Relaxed structures from a DFT study of Sb on Ir's site at the intrinsic stacking fault on (111) in Ir (Fm-3m)

They can include metastable forms and reference structures, such as a clean host or a free molecule. Learned potentials proposed many of the starting structures, and made any amorphous part.

A guest at one site (Ir131Sb), relaxed in r2SCAN:
132
Lattice="8.1569 -4.7094 0 0 9.4187 0 0 0 24.4309" pbc="T T T"
Ir 5.437 -3.138 2.209
Ir 1.359 -0.785 2.211
Ir 4.081 -0.786 2.213
Ir 6.795 -0.785 2.209
Ir 0 1.57 2.211
Ir 2.719 1.57 2.211
Ir 5.439 1.571 2.209
Ir 1.359 3.927 2.213
Ir 4.08 3.925 2.209
Ir 6.795 3.923 2.213
Ir 0.001 6.277 2.209
Ir 2.718 6.277 2.209
Ir 6.799 -3.925 4.424
Ir 2.719 -1.568 4.424
Ir 5.44 -1.571 4.432
Ir 1.359 0.785 4.432
Ir 4.077 0.784 4.424
Ir 6.797 0.785 4.425
Ir 0.001 3.139 4.424
Ir 2.718 3.139 4.424
Ir 5.436 3.138 4.432
Ir 1.359 5.497 4.432
Ir 4.078 5.494 4.425
Ir 0 7.85 4.424
Ir 6.785 -2.347 6.633
Ir 5.436 0.004 6.649
Ir 8.155 -0.004 6.649
Ir 4.091 2.362 6.633
Ir 6.802 2.355 6.649
Ir 2.721 4.706 6.649
Ir 5.44 4.713 6.649
Ir 1.359 7.049 6.633
Ir 4.074 7.064 6.649
Ir -0.001 0 6.651
Ir 2.72 0 6.651
Ir 1.359 2.355 6.651
Ir 8.14 -3.13 8.845
Ir 2.736 1.579 8.845
Ir 1.359 8.615 8.845
Ir 5.435 -3.136 8.86
Ir 4.074 -0.782 8.867
Ir 6.793 -0.785 8.86
Ir 5.441 1.574 8.86
Ir 1.359 3.919 8.867
Ir 4.083 3.925 8.86
Ir 6.802 3.927 8.867
Ir 0.002 6.275 8.86
Ir 2.717 6.275 8.86
Ir 5.445 -1.574 11.086
Ir 8.145 -1.53 11.085
Sb 1.359 0.785 11.123
Ir 4.119 0.775 11.085
Ir 6.797 0.785 11.086
Ir 5.431 3.136 11.086
Ir 8.128 3.109 11.085
Ir 2.731 3.18 11.085
Ir 1.359 5.502 11.086
Ir 4.078 5.494 11.086
Ir 6.757 5.485 11.085
Ir 2.748 7.818 11.085
Ir 4.074 -0.782 13.343
Ir 6.798 -0.78 13.345
Ir 5.442 1.567 13.345
Ir 8.153 1.568 13.345
Ir 1.359 3.92 13.343
Ir 4.078 3.929 13.345
Ir 6.802 3.927 13.343
Ir 2.723 6.277 13.345
Ir 5.434 6.276 13.345
Ir 8.119 -3.118 13.354
Ir 2.757 1.592 13.354
Ir 1.359 8.59 13.354
Ir 2.724 -1.568 15.562
Ir 5.44 -1.571 15.562
Ir 1.359 0.785 15.551
Ir 4.08 0.779 15.562
Ir 6.797 0.785 15.56
Ir 0.004 3.143 15.562
Ir 2.715 3.143 15.562
Ir 5.436 3.138 15.562
Ir 8.151 3.141 15.562
Ir 1.359 5.497 15.562
Ir 4.078 5.494 15.56
Ir 6.796 5.489 15.562
Ir 4.078 -2.355 17.772
Ir 6.796 -2.354 17.771
Ir 0.001 0.001 17.767
Ir 2.718 0.001 17.767
Ir 5.438 0 17.772
Ir 1.359 2.354 17.767
Ir 4.08 2.355 17.771
Ir 6.797 2.355 17.772
Ir 0 4.709 17.772
Ir 2.719 4.709 17.772
Ir 5.438 4.709 17.772
Ir 1.359 7.062 17.771
Ir 5.438 -3.139 19.991
Ir 1.359 -0.784 19.991
Ir 4.078 -0.785 19.992
Ir 6.797 -0.785 19.991
Ir 0.001 1.569 19.991
Ir 2.718 1.569 19.991
Ir 5.438 1.57 19.991
Ir 1.359 3.924 19.992
Ir 4.078 3.924 19.991
Ir 6.797 3.924 19.992
Ir 0 6.279 19.991
Ir 2.719 6.279 19.991
Ir 6.797 -3.925 22.208
Ir 2.719 -1.57 22.208
Ir 5.437 -1.569 22.209
Ir 1.359 0.785 22.208
Ir 4.078 0.785 22.208
Ir 6.797 0.785 22.206
Ir 0 3.14 22.208
Ir 2.719 3.14 22.208
Ir 5.439 3.14 22.209
Ir 1.359 5.493 22.209
Ir 4.078 5.494 22.206
Ir 0 7.849 22.208
Ir 4.078 -2.354 24.425
Ir 6.797 -2.355 24.425
Ir 0.001 0.001 24.423
Ir 2.718 0.001 24.423
Ir 5.437 0 24.425
Ir 1.359 2.353 24.423
Ir 4.078 2.355 24.425
Ir 6.797 2.355 24.425
Ir 0 4.709 24.425
Ir 2.719 4.709 24.425
Ir 5.438 4.709 24.425
Ir 1.359 7.064 24.425

A guest at one site (Ir131Sb), relaxed in r2SCAN:
132
Lattice="8.1569 -4.7094 0 0 9.4187 0 0 0 24.4309" pbc="T T T"
Ir 5.438 -3.14 2.208
Ir 1.359 -0.785 2.204
Ir 4.079 -0.785 2.204
Ir 6.8 -0.786 2.214
Ir 0 1.569 2.204
Ir 2.719 1.57 2.209
Ir 5.438 1.569 2.204
Ir 1.36 3.925 2.204
Ir 4.078 3.925 2.204
Ir 6.795 3.923 2.214
Ir 0 6.279 2.208
Ir 2.719 6.282 2.214
Ir 6.799 -3.921 4.428
Ir 5.434 -1.57 4.428
Ir 8.148 -1.565 4.411
Ir 1.359 0.784 4.422
Ir 4.079 0.784 4.422
Ir 6.795 0.788 4.428
Ir 2.719 3.14 4.422
Ir 5.447 3.145 4.411
Ir 1.358 5.491 4.428
Ir 4.08 5.491 4.428
Ir 0.004 7.849 4.428
Ir 2.719 7.838 4.411
Ir 6.792 -2.352 6.65
Ir 2.719 -0.025 6.619
Ir 8.151 0.003 6.65
Ir 1.338 2.367 6.619
Ir 4.1 2.367 6.619
Ir 6.803 2.358 6.65
Ir 5.443 4.712 6.65
Ir 1.359 7.058 6.65
Ir 4.078 7.058 6.65
Ir 0.003 0.002 6.656
Ir 5.435 0.002 6.656
Ir 2.719 4.706 6.656
Ir 5.438 -3.14 8.871
Ir 8.127 -3.137 8.873
Ir 4.091 -0.812 8.873
Ir 6.798 -0.785 8.874
Sb 2.719 1.57 8.888
Ir 5.468 1.572 8.873
Ir 1.343 3.949 8.873
Ir 4.095 3.949 8.873
Ir 6.796 3.924 8.874
Ir 0 6.279 8.871
Ir 2.719 6.28 8.874
Ir 1.347 8.607 8.873
Ir 6.794 -3.923 11.094
Ir 2.719 -1.562 11.096
Ir 5.439 -1.574 11.094
Ir 1.329 0.767 11.123
Ir 4.109 0.767 11.123
Ir 6.801 0.786 11.094
Ir 0.007 3.136 11.096
Ir 5.431 3.136 11.096
Ir 2.719 3.175 11.123
Ir 1.357 5.497 11.094
Ir 4.081 5.497 11.094
Ir -0.001 7.845 11.094
Ir 5.438 -3.14 13.34
Ir 8.152 -3.137 13.349
Ir 4.078 -0.791 13.349
Ir 6.796 -0.784 13.345
Ir 2.719 1.57 13.335
Ir 5.443 1.573 13.349
Ir 1.354 3.927 13.349
Ir 4.084 3.927 13.349
Ir 6.799 3.925 13.345
Ir 0 6.279 13.34
Ir 2.719 6.277 13.345
Ir 1.36 8.628 13.349
Ir 6.798 -3.923 15.554
Ir 5.436 -1.57 15.554
Ir 8.156 -1.569 15.563
Ir 1.361 0.786 15.554
Ir 4.077 0.786 15.554
Ir 6.796 0.787 15.554
Ir 2.719 3.138 15.554
Ir 5.439 3.14 15.563
Ir 1.359 5.493 15.554
Ir 4.079 5.493 15.554
Ir 0.002 7.849 15.554
Ir 2.719 7.848 15.563
Ir 4.079 -2.354 17.767
Ir 6.798 -2.355 17.767
Ir 0 0 17.766
Ir 2.719 0.001 17.768
Ir 5.438 0 17.766
Ir 1.36 2.354 17.768
Ir 4.078 2.354 17.768
Ir 6.797 2.354 17.767
Ir 0.001 4.709 17.767
Ir 2.719 4.71 17.766
Ir 5.437 4.709 17.767
Ir 1.359 7.065 17.767
Ir 5.438 -3.14 19.986
Ir 1.36 -0.785 19.988
Ir 4.078 -0.785 19.988
Ir 6.797 -0.784 19.989
Ir 0 1.57 19.988
Ir 2.719 1.57 19.988
Ir 5.438 1.57 19.988
Ir 1.359 3.924 19.988
Ir 4.079 3.924 19.988
Ir 6.798 3.925 19.989
Ir 0 6.279 19.986
Ir 2.719 6.278 19.989
Ir 6.798 -3.924 22.206
Ir 2.719 -1.57 22.205
Ir 5.437 -1.569 22.206
Ir 1.36 0.785 22.202
Ir 4.078 0.785 22.202
Ir 6.797 0.785 22.206
Ir 0 3.14 22.205
Ir 2.719 3.139 22.202
Ir 5.438 3.14 22.205
Ir 1.36 5.493 22.206
Ir 4.078 5.493 22.206
Ir 0.001 7.849 22.206
Ir 6.797 -2.354 24.421
Ir 0 0 24.424
Ir 2.719 0.001 24.421
Ir 5.438 0 24.424
Ir 8.156 0 24.421
Ir 1.36 2.354 24.421
Ir 4.078 2.354 24.421
Ir 6.798 2.356 24.421
Ir 2.719 4.71 24.424
Ir 5.439 4.71 24.421
Ir 1.36 7.063 24.421
Ir 4.078 7.063 24.421

A guest at one site (Ir131Sb), relaxed in r2SCAN:
132
Lattice="8.1569 -4.7094 0 0 9.4187 0 0 0 24.4309" pbc="T T T"
Ir 5.429 -3.134 2.191
Ir 1.361 -0.786 2.202
Ir 4.077 -0.781 2.209
Ir 6.795 -0.788 2.209
Ir 0 1.571 2.202
Ir 2.728 1.575 2.191
Ir 5.442 1.569 2.209
Ir 1.362 3.921 2.209
Ir 4.08 3.928 2.209
Ir 6.796 3.924 2.202
Ir 0 6.268 2.191
Ir 2.715 6.279 2.209
Ir 6.777 -3.912 4.394
Ir 2.718 -1.569 4.431
Ir 5.433 -1.568 4.428
Ir 1.38 0.797 4.394
Ir 4.083 0.788 4.428
Ir 6.798 0.78 4.428
Ir 0 3.138 4.431
Ir 2.724 3.142 4.428
Ir 5.439 3.14 4.431
Ir 1.359 5.489 4.428
Ir 4.074 5.497 4.428
Ir 0 7.825 4.394
Ir 4.078 -2.354 6.659
Ir 6.781 -2.327 6.66
Sb 0 0 6.651
Ir 2.751 0 6.66
Ir 5.438 0 6.659
Ir 6.781 2.327 6.66
Ir 1.376 2.383 6.66
Ir 4.079 2.355 6.659
Ir 0 4.709 6.659
Ir 2.719 4.709 6.659
Ir 5.406 4.709 6.66
Ir 1.376 7.036 6.66
Ir 5.44 -3.141 8.877
Ir 1.375 -0.794 8.914
Ir 4.083 -0.788 8.881
Ir 6.798 -0.779 8.881
Ir 0 1.588 8.914
Ir 2.717 1.569 8.877
Ir 5.433 1.568 8.881
Ir 1.359 3.93 8.881
Ir 4.074 3.921 8.881
Ir 6.781 3.915 8.914
Ir 0 6.281 8.877
Ir 2.724 6.277 8.881
Ir 6.795 -3.923 11.104
Ir 2.728 -1.575 11.113
Ir 5.442 -1.569 11.093
Ir 1.362 0.786 11.104
Ir 4.077 0.781 11.093
Ir 6.795 0.788 11.093
Ir 0 3.15 11.113
Ir 2.715 3.14 11.093
Ir 5.429 3.135 11.113
Ir 1.362 5.498 11.093
Ir 4.08 5.49 11.093
Ir 0 7.846 11.104
Ir 5.437 -3.139 13.343
Ir 1.362 -0.786 13.342
Ir 4.077 -0.786 13.341
Ir 6.799 -0.786 13.341
Ir 0 1.572 13.342
Ir 2.72 1.571 13.343
Ir 5.438 1.571 13.341
Ir 1.358 3.924 13.341
Ir 4.08 3.924 13.341
Ir 6.795 3.923 13.342
Ir 0 6.278 13.343
Ir 2.719 6.281 13.341
Ir 6.798 -3.925 15.551
Ir 2.72 -1.57 15.553
Ir 5.439 -1.57 15.551
Ir 1.359 0.785 15.551
Ir 4.078 0.784 15.551
Ir 6.797 0.786 15.551
Ir 0 3.141 15.553
Ir 2.718 3.14 15.551
Ir 5.437 3.139 15.553
Ir 1.36 5.495 15.551
Ir 4.079 5.493 15.551
Ir 0 7.849 15.551
Ir 4.078 -2.354 17.765
Ir 6.798 -2.355 17.764
Ir 0 0 17.762
Ir 2.718 0 17.764
Ir 5.438 0 17.762
Ir 1.359 2.354 17.764
Ir 4.079 2.355 17.765
Ir 6.798 2.355 17.764
Ir 0 4.709 17.765
Ir 2.719 4.709 17.762
Ir 5.438 4.709 17.764
Ir 1.359 7.064 17.764
Ir 5.438 -3.139 19.985
Ir 1.359 -0.785 19.982
Ir 4.079 -0.785 19.985
Ir 6.797 -0.785 19.985
Ir 0 1.569 19.982
Ir 2.719 1.57 19.985
Ir 5.438 1.57 19.985
Ir 1.36 3.925 19.985
Ir 4.078 3.925 19.985
Ir 6.798 3.925 19.982
Ir 0 6.279 19.985
Ir 2.719 6.279 19.985
Ir 6.798 -3.925 22.201
Ir 2.719 -1.57 22.204
Ir 5.436 -1.569 22.201
Ir 1.359 0.784 22.201
Ir 4.08 0.786 22.201
Ir 6.798 0.783 22.201
Ir 0 3.14 22.204
Ir 2.721 3.14 22.201
Ir 5.438 3.14 22.204
Ir 1.359 5.493 22.201
Ir 4.077 5.495 22.201
Ir 0 7.85 22.201
Ir 4.08 -2.356 24.424
Ir 6.798 -2.354 24.415
Ir 0 0 24.42
Ir 2.719 -0.001 24.415
Ir 5.438 0 24.419
Ir 1.359 2.355 24.415
Ir 4.077 2.354 24.424
Ir 6.797 2.355 24.415
Ir 0 4.711 24.424
Ir 2.719 4.709 24.419
Ir 5.438 4.708 24.415
Ir 1.36 7.064 24.415

A guest at one site (Ir131Sb), relaxed in r2SCAN:
132
Lattice="8.1569 -4.7094 0 0 9.4187 0 0 0 24.4309" pbc="T T T"
Ir 5.438 -3.14 2.215
Ir 8.125 -3.139 2.215
Ir 4.094 -0.813 2.215
Ir 6.798 -0.785 2.216
Sb 2.719 1.57 2.217
Ir 5.47 1.57 2.215
Ir 6.797 3.924 2.216
Ir 1.343 3.952 2.215
Ir 4.095 3.952 2.215
Ir 0 6.279 2.215
Ir 2.719 6.279 2.216
Ir 1.344 8.606 2.215
Ir 2.719 -1.567 4.438
Ir 5.443 -1.573 4.443
Ir 6.802 0.782 4.443
Ir 0.002 3.138 4.438
Ir 5.436 3.138 4.438
Ir 8.152 3.137 4.443
Ir 1.359 5.5 4.443
Ir 4.078 5.5 4.443
Ir 6.792 5.491 4.443
Ir 1.339 0.773 4.476
Ir 4.099 0.773 4.476
Ir 2.719 3.163 4.476
Ir 4.081 -2.351 6.665
Ir 6.8 -2.359 6.665
Ir 2.719 -0.001 6.672
Ir 5.447 -0.005 6.684
Ir 1.358 2.355 6.672
Ir 4.08 2.355 6.672
Ir 6.795 2.351 6.665
Ir 0.005 4.709 6.665
Ir 2.719 4.72 6.684
Ir 5.433 4.709 6.665
Ir 8.147 4.704 6.684
Ir 1.357 7.068 6.665
Ir 5.438 -3.14 8.881
Ir 1.36 -0.785 8.885
Ir 4.078 -0.785 8.885
Ir 6.797 -0.784 8.876
Ir 0 1.571 8.885
Ir 2.719 1.57 8.879
Ir 5.438 1.571 8.885
Ir 1.359 3.924 8.885
Ir 4.079 3.924 8.885
Ir 6.798 3.925 8.876
Ir 0 6.279 8.881
Ir 2.719 6.278 8.876
Ir 2.719 -1.569 11.09
Ir 5.44 -1.57 11.093
Ir 1.36 0.785 11.092
Ir 4.078 0.785 11.092
Ir 6.799 0.784 11.093
Ir 0 3.139 11.09
Ir 2.719 3.139 11.092
Ir 5.437 3.139 11.09
Ir 8.155 3.139 11.093
Ir 1.36 5.496 11.093
Ir 4.078 5.496 11.093
Ir 6.796 5.493 11.093
Ir 5.438 -3.14 13.333
Ir 1.359 -0.785 13.335
Ir 4.079 -0.785 13.335
Ir 6.797 -0.784 13.337
Ir -0.001 1.569 13.335
Ir 2.719 1.57 13.332
Ir 5.439 1.569 13.335
Ir 1.36 3.925 13.335
Ir 4.078 3.925 13.335
Ir 6.798 3.925 13.337
Ir 0 6.279 13.333
Ir 2.719 6.278 13.337
Ir 6.797 -3.925 15.547
Ir 2.719 -1.57 15.545
Ir 5.438 -1.57 15.547
Ir 1.361 0.786 15.543
Ir 4.077 0.786 15.543
Ir 6.797 0.784 15.547
Ir -0.001 3.14 15.545
Ir 2.719 3.138 15.543
Ir 5.438 3.14 15.545
Ir 1.36 5.494 15.547
Ir 4.078 5.494 15.547
Ir 0 7.849 15.547
Ir 6.797 -2.353 17.756
Ir 0 0 17.76
Ir 2.719 0 17.757
Ir 5.438 0 17.76
Ir 8.155 0 17.756
Ir 1.36 2.354 17.757
Ir 4.078 2.354 17.757
Ir 6.798 2.356 17.756
Ir 2.719 4.709 17.76
Ir 5.439 4.709 17.756
Ir 1.36 7.063 17.756
Ir 4.078 7.063 17.756
Ir 5.438 -3.14 19.978
Ir 1.359 -0.785 19.975
Ir 4.079 -0.785 19.975
Ir 6.799 -0.786 19.985
Ir 0 1.569 19.975
Ir 2.719 1.57 19.982
Ir 5.438 1.569 19.975
Ir 1.36 3.925 19.975
Ir 4.078 3.925 19.975
Ir 6.796 3.924 19.985
Ir 0 6.279 19.978
Ir 2.719 6.281 19.985
Ir 6.8 -3.921 22.2
Ir 5.433 -1.57 22.2
Ir 8.147 -1.564 22.181
Ir 1.359 0.785 22.194
Ir 4.079 0.785 22.194
Ir 6.795 0.789 22.2
Ir 2.719 3.14 22.194
Ir 5.448 3.145 22.181
Ir 1.357 5.49 22.2
Ir 4.081 5.49 22.2
Ir 0.005 7.849 22.2
Ir 2.719 7.838 22.181
Ir 6.793 -2.352 24.418
Ir 0.003 0.002 24.423
Ir 2.719 -0.023 24.387
Ir 5.435 0.002 24.423
Ir 8.152 0.002 24.418
Ir 1.34 2.366 24.387
Ir 4.098 2.366 24.387
Ir 6.802 2.357 24.418
Ir 2.719 4.706 24.423
Ir 5.442 4.712 24.418
Ir 1.36 7.059 24.418
Ir 4.078 7.059 24.418

A guest at one site (Ir131Sb), relaxed in r2SCAN:
132
Lattice="8.1569 -4.7094 0 0 9.4187 0 0 0 24.4309" pbc="T T T"
Ir 5.44 -3.141 2.218
Ir 4.083 -0.788 2.223
Ir 6.798 -0.78 2.223
Ir 2.716 1.568 2.218
Ir 5.433 1.568 2.223
Ir 1.359 3.93 2.223
Ir 4.074 3.921 2.223
Ir 0 6.282 2.218
Ir 2.724 6.277 2.223
Ir 1.378 -0.796 2.256
Ir 0 1.592 2.256
Ir 6.778 3.913 2.256
Ir 6.796 -3.924 4.448
Ir 5.442 -1.57 4.441
Ir 1.361 0.786 4.448
Ir 4.076 0.781 4.441
Ir 6.795 0.789 4.441
Ir 2.714 3.14 4.441
Ir 1.362 5.498 4.441
Ir 4.081 5.49 4.441
Ir 0 7.848 4.448
Ir 2.73 -1.576 4.459
Ir 5.427 3.133 4.459
Ir 0 3.152 4.459
Ir 4.076 -2.353 6.661
Ir 6.797 -2.355 6.67
Ir 0 0 6.664
Ir 2.719 0 6.67
Ir 5.438 0 6.666
Ir 1.36 2.355 6.67
Ir 4.081 2.356 6.661
Ir 6.797 2.354 6.67
Ir 0 4.707 6.661
Ir 2.719 4.709 6.666
Ir 5.438 4.71 6.67
Ir 1.359 7.064 6.67
Ir 5.437 -3.139 8.875
Ir 1.359 -0.785 8.879
Ir 4.08 -0.786 8.88
Ir 6.798 -0.783 8.88
Ir 0 1.569 8.879
Ir 2.72 1.57 8.875
Ir 5.436 1.569 8.88
Ir 1.359 3.926 8.88
Ir 4.077 3.923 8.88
Ir 6.798 3.925 8.879
Ir 0 6.278 8.875
Ir 2.72 6.279 8.88
Ir 6.799 -3.925 11.09
Ir 2.718 -1.569 11.089
Ir 5.438 -1.57 11.088
Ir 1.358 0.784 11.09
Ir 4.078 0.785 11.088
Ir 6.798 0.785 11.088
Ir 0 3.139 11.089
Ir 2.719 3.139 11.088
Ir 5.439 3.14 11.089
Ir 1.359 5.495 11.088
Ir 4.079 5.494 11.088
Ir 0 7.85 11.09
Ir 5.439 -3.14 13.332
Ir 1.358 -0.784 13.331
Ir 4.078 -0.785 13.333
Ir 6.798 -0.785 13.333
Ir 0 1.568 13.331
Ir 2.718 1.569 13.332
Ir 5.438 1.57 13.333
Ir 1.359 3.924 13.333
Ir 4.079 3.925 13.333
Ir 6.799 3.925 13.331
Ir 0 6.28 13.332
Ir 2.719 6.28 13.333
Ir 6.798 -3.925 15.542
Ir 2.72 -1.57 15.546
Ir 5.436 -1.569 15.541
Ir 1.359 0.785 15.542
Ir 4.08 0.786 15.541
Ir 6.798 0.783 15.541
Ir 0 3.141 15.546
Ir 2.72 3.14 15.541
Ir 5.437 3.139 15.546
Ir 1.359 5.493 15.541
Ir 4.077 5.495 15.541
Ir 0 7.85 15.542
Ir 4.081 -2.356 17.761
Ir 6.797 -2.354 17.751
Ir 0 0 17.757
Ir 2.719 0 17.751
Ir 5.438 0 17.755
Ir 1.359 2.355 17.751
Ir 4.076 2.353 17.761
Ir 6.797 2.355 17.751
Ir 0 4.712 17.761
Ir 2.719 4.709 17.755
Ir 5.438 4.709 17.751
Ir 1.36 7.064 17.751
Ir 5.427 -3.133 19.962
Ir 1.361 -0.786 19.973
Ir 4.076 -0.781 19.981
Ir 6.795 -0.789 19.981
Ir 0 1.571 19.973
Ir 2.73 1.576 19.962
Ir 5.442 1.57 19.981
Ir 1.362 3.921 19.981
Ir 4.081 3.928 19.981
Ir 6.796 3.924 19.973
Ir 0 6.267 19.962
Ir 2.714 6.279 19.981
Ir 6.778 -3.913 22.166
Ir 2.716 -1.568 22.203
Ir 5.433 -1.568 22.198
Ir 1.378 0.796 22.166
Ir 4.083 0.788 22.198
Ir 6.798 0.78 22.198
Ir 0 3.137 22.203
Ir 2.724 3.141 22.198
Ir 5.44 3.141 22.203
Ir 1.359 5.489 22.198
Ir 4.074 5.498 22.198
Ir 0 7.827 22.166
Ir 4.078 -2.355 24.426
Ir 6.781 -2.327 24.426
Sb 0 0 24.426
Ir 2.751 0 24.426
Ir 5.438 0 24.426
Ir 6.781 2.327 24.426
Ir 1.375 2.382 24.426
Ir 4.078 2.355 24.426
Ir 0 4.709 24.426
Ir 2.719 4.709 24.426
Ir 5.406 4.709 24.426
Ir 1.375 7.036 24.426
